Relaxed point defects in AgBeGaTe3 (Cc)

Each is one defect in a periodic cell, named by the atoms that it adds and removes. Nearby atoms may have rearranged, and its site needn't be the most stable one. Unless it was free, the lattice is the bulk crystal's, which may come from another functional.

One interstitial H atom (Ag8Be8Ga8HTe24, charge +1), loosely relaxed in r2SCAN+rVV10:
49
Lattice="-0.0188 -7.3735 -6.9901 -0.0188 7.3735 -6.9901 12.7026 0 0.001" pbc="T T T"
Te 4.285 -1.065 -11.517
Te 12.487 -1.269 -11.362
Te 6.13 2.461 -11.373
Te 8.567 -1.365 -11.223
Te 2.185 2.325 -10.956
Be 10.549 -2.53 -10.497
Ga 6.32 -2.42 -10.537
Be 4.3 1.114 -10.477
Ga 12.493 1.201 -10.504
Ag 8.461 1.282 -10.46
Ag 2.131 -2.446 -10.444
Te 10.643 -2.606 -8.03
Te 4.342 1.093 -8.021
Te 10.638 4.771 -8.02
Te 12.445 -6.129 -7.869
Te 6.14 -2.407 -7.876
Te 12.471 1.284 -7.852
Te 6.146 4.971 -7.864
Te 8.57 -5.958 -7.733
Te 2.213 -2.165 -7.708
Te 8.575 1.413 -7.729
Te 2.225 5.1 -7.727
Ag 2.13 -4.847 -7.599
Ga 6.332 -4.895 -7.041
Be 10.551 -4.807 -7.008
Ag 8.48 -1.239 -6.973
Ga 12.611 -1.223 -7.018
Be 4.26 -1.112 -6.991
Ag 2.146 2.434 -7.003
Ga 6.341 2.484 -7.03
Be 10.55 2.571 -6.993
Ag 8.483 6.143 -6.967
Ga 12.657 6.11 -7.043
Be 4.225 6.228 -6.989
H 2.143 -5.179 -5.694
Te 10.629 -4.712 -4.544
Te 4.341 -1.044 -4.538
Te 10.642 2.643 -4.533
Te 12.469 -1.237 -4.366
Te 6.151 2.457 -4.375
Te 8.583 -1.374 -4.238
Te 2.219 2.284 -4.244
Ga 12.641 1.267 -3.557
Be 10.563 -2.517 -3.487
Ga 6.341 -2.417 -3.535
Ag 2.142 -2.29 -3.478
Be 4.243 1.157 -3.523
Ag 8.485 1.275 -3.476
Te 4.378 1.053 -1.049

One interstitial H atom (Ag8Be8Ga8HTe24, charge -1), relaxed in r2SCAN+rVV10:
49
Lattice="-0.0188 -7.3735 -6.9901 -0.0188 7.3735 -6.9901 12.7026 0 0.001" pbc="T T T"
Te 4.351 -1.068 -11.57
Te 12.45 -1.25 -11.42
Te 6.131 2.446 -11.439
Te 8.554 -1.404 -11.282
Te 2.197 2.276 -11.278
Be 10.539 -2.553 -10.55
Be 4.218 1.149 -10.567
Ga 12.631 1.244 -10.585
Ga 6.332 -2.482 -10.506
Ag 2.132 -2.298 -10.516
Ag 8.468 1.263 -10.509
Te 10.552 -2.646 -8.09
Te 4.339 1.059 -8.117
Te 10.657 4.715 -8.095
Te 12.481 -6.135 -7.949
Te 5.965 -2.469 -7.921
Te 12.475 1.209 -7.925
Te 6.14 4.918 -7.929
Te 8.585 -6.041 -7.774
Te 2.156 -2.361 -7.788
Te 8.553 1.353 -7.762
Te 2.204 5.053 -7.721
Ga 6.358 -4.9 -7.132
Be 10.558 -4.857 -7.078
Ag 8.318 -1.347 -7.064
Ga 12.612 -1.329 -7.113
Ga 6.299 2.425 -7.076
Be 10.562 2.497 -7.071
Ga 12.647 6.119 -7.096
Ag 2.133 -5.025 -7.026
Ag 2.145 2.351 -6.977
Ag 8.489 6.052 -7.028
Be 4.227 6.2 -7.038
Be 3.192 -0.567 -6.632
H 2.162 0.056 -5.994
Te 10.654 -4.742 -4.599
Te 10.67 2.617 -4.6
Te 4.266 -1.043 -4.488
Te 12.501 -1.256 -4.434
Te 6.139 2.413 -4.416
Te 8.575 -1.395 -4.313
Te 2.254 2.404 -4.193
Be 10.576 -2.524 -3.574
Ga 6.307 -2.426 -3.622
Ga 0.01 1.263 -3.636
Ag 2.118 -2.451 -3.467
Be 4.208 1.15 -3.488
Ag 8.5 1.259 -3.527
Te 4.358 1.04 -1.042

One interstitial H atom (Ag8Be8Ga8HTe24, atomic moments summing to 0.7 μB), relaxed in r2SCAN+rVV10:
49
Lattice="-0.0188 -7.3735 -6.9901 -0.0188 7.3735 -6.9901 12.7026 0 0.001" pbc="T T T"
Te 4.354 -1.072 -11.578
Te 6.133 2.46 -11.471
Te 12.446 -1.255 -11.412
Te 8.547 -1.393 -11.266
Te 2.189 2.284 -11.299
Be 10.531 -2.555 -10.554
Be 4.219 1.167 -10.641
Ga 12.622 1.254 -10.616
Ga 6.33 -2.483 -10.503
Ag 2.137 -2.217 -10.454
Ag 8.45 1.277 -10.502
Te 4.459 1.06 -8.198
Te 10.547 -2.691 -8.092
Te 10.641 4.722 -8.097
Te 12.446 1.218 -7.954
Te 12.521 -6.189 -7.913
Te 5.942 -2.508 -7.923
Te 6.163 4.949 -7.946
Te 8.594 -6.061 -7.8
Te 8.568 1.338 -7.759
Te 2.149 -2.244 -7.731
Te 2.229 4.837 -7.676
Ga 6.363 -4.941 -7.159
Ag 2.136 -4.932 -7.056
Be 10.569 -4.904 -7.066
Ag 8.301 -1.378 -7.084
Ga 12.536 -1.311 -7.125
Ga 6.352 2.47 -7.078
Be 10.556 2.508 -7.077
Ga 12.679 6.03 -7.084
Be 4.216 6.128 -7.035
Ag 8.498 6.064 -6.999
Ag 2.211 2.09 -6.822
Be 3.323 -0.454 -6.68
H 2.231 0.347 -6.154
Te 10.639 -4.743 -4.602
Te 10.651 2.619 -4.603
Te 4.209 -1.017 -4.47
Te 12.49 -1.256 -4.435
Te 6.119 2.42 -4.424
Te 8.563 -1.385 -4.33
Te 2.209 2.446 -4.072
Be 10.556 -2.529 -3.575
Ga 6.298 -2.417 -3.646
Ga 12.647 1.241 -3.595
Be 4.199 1.166 -3.455
Ag 8.479 1.265 -3.546
Ag 2.091 -2.477 -3.432
Te 4.312 1.008 -1.021
